Relaxed structures: Ru(0001) on HfC(110) (rock salt structure)

The metal film is strained to fit the substrate, and the learned potential PET-MAD placed it. DFT then relaxed the substrate's upper half and the film's two nearest planes, with the rest of the film rigid.

The substrate's slab alone (25 C and 25 Hf atoms), relaxed in r2SCAN+rVV10:
50
Lattice="-6.5481 4.6302 0 -3.2741 -9.2605 0 0 0 25.9642" pbc="T T F"
C -3.274 -6.946 5.5
C -6.548 -2.316 5.5
C -3.274 -2.316 5.5
C -6.548 2.315 5.5
C -3.274 2.315 5.5
Hf -6.548 -4.629 5.58
Hf -3.274 -4.629 5.58
Hf -6.548 0.001 5.58
Hf -3.274 0.001 5.58
Hf 0 0.001 5.58
C -8.186 -4.63 7.022
C -4.912 -4.63 7.022
C -1.638 -4.63 7.022
C -4.911 0.001 7.022
C -1.637 0.001 7.022
Hf -4.911 -6.945 7.056
Hf -8.185 -2.315 7.056
Hf -4.911 -2.315 7.056
Hf -1.637 -2.315 7.056
Hf -4.911 2.316 7.056
C -3.274 -6.945 8.716
Hf -6.548 -4.63 8.716
Hf -3.274 -4.63 8.716
C -6.548 -2.315 8.716
C -3.274 -2.315 8.716
Hf -6.548 0 8.716
Hf -3.274 0 8.716
Hf 0 0 8.716
C -6.548 2.315 8.716
C -3.274 2.315 8.716
Hf -4.912 -6.945 10.376
C -8.185 -4.629 10.41
C -4.911 -4.629 10.41
C -1.637 -4.629 10.41
Hf -8.186 -2.314 10.376
Hf -4.912 -2.314 10.376
Hf -1.637 -2.314 10.376
C -4.911 0.001 10.41
C -1.637 0.001 10.41
Hf -4.911 2.316 10.376
Hf -3.274 -9.259 11.851
C -3.274 -6.946 11.931
Hf -6.548 -4.629 11.851
Hf -3.274 -4.629 11.851
C -6.548 -2.316 11.931
C -3.274 -2.316 11.931
Hf -6.548 0.001 11.851
Hf -3.274 0.001 11.851
C -6.548 2.315 11.931
C -3.274 2.315 11.931

The strained film alone (48 Ru atoms), relaxed in r2SCAN+rVV10:
48
Lattice="-6.5481 4.6302 0 -3.2741 -9.2605 0 0 0 25.9642" pbc="T T F"
Ru -3.832 -7.681 14.313
Ru -6.015 -6.137 14.313
Ru -3.56 -4.98 14.313
Ru -8.198 -4.594 14.313
Ru -5.742 -3.436 14.313
Ru -3.287 -2.279 14.313
Ru -7.925 -1.893 14.313
Ru -0.831 -1.121 14.313
Ru -5.469 -0.735 14.313
Ru -3.014 0.422 14.313
Ru -7.652 0.808 14.313
Ru -5.197 1.966 14.313
Ru -4.461 -6.256 16.368
Ru -2.005 -5.099 16.368
Ru -6.643 -4.713 16.368
Ru -4.188 -3.555 16.368
Ru -8.826 -3.17 16.368
Ru -1.732 -2.398 16.368
Ru -6.371 -2.012 16.368
Ru -3.915 -0.854 16.368
Ru -1.46 0.303 16.368
Ru -6.098 0.689 16.368
Ru -3.642 1.847 16.368
Ru -5.825 3.39 16.368
Ru -3.83 -7.681 18.486
Ru -6.012 -6.138 18.486
Ru -3.557 -4.98 18.486
Ru -8.195 -4.594 18.486
Ru -5.74 -3.437 18.486
Ru -3.284 -2.279 18.486
Ru -7.922 -1.893 18.486
Ru -0.828 -1.122 18.486
Ru -5.467 -0.736 18.486
Ru -3.011 0.422 18.486
Ru -7.649 0.808 18.486
Ru -5.194 1.965 18.486
Ru -4.466 -6.266 20.614
Ru -2.011 -5.109 20.614
Ru -6.649 -4.723 20.614
Ru -4.193 -3.565 20.614
Ru -8.832 -3.18 20.614
Ru -1.738 -2.408 20.614
Ru -6.376 -2.022 20.614
Ru -3.921 -0.864 20.614
Ru -1.465 0.293 20.614
Ru -6.103 0.679 20.614
Ru -3.648 1.837 20.614
Ru -5.83 3.38 20.614
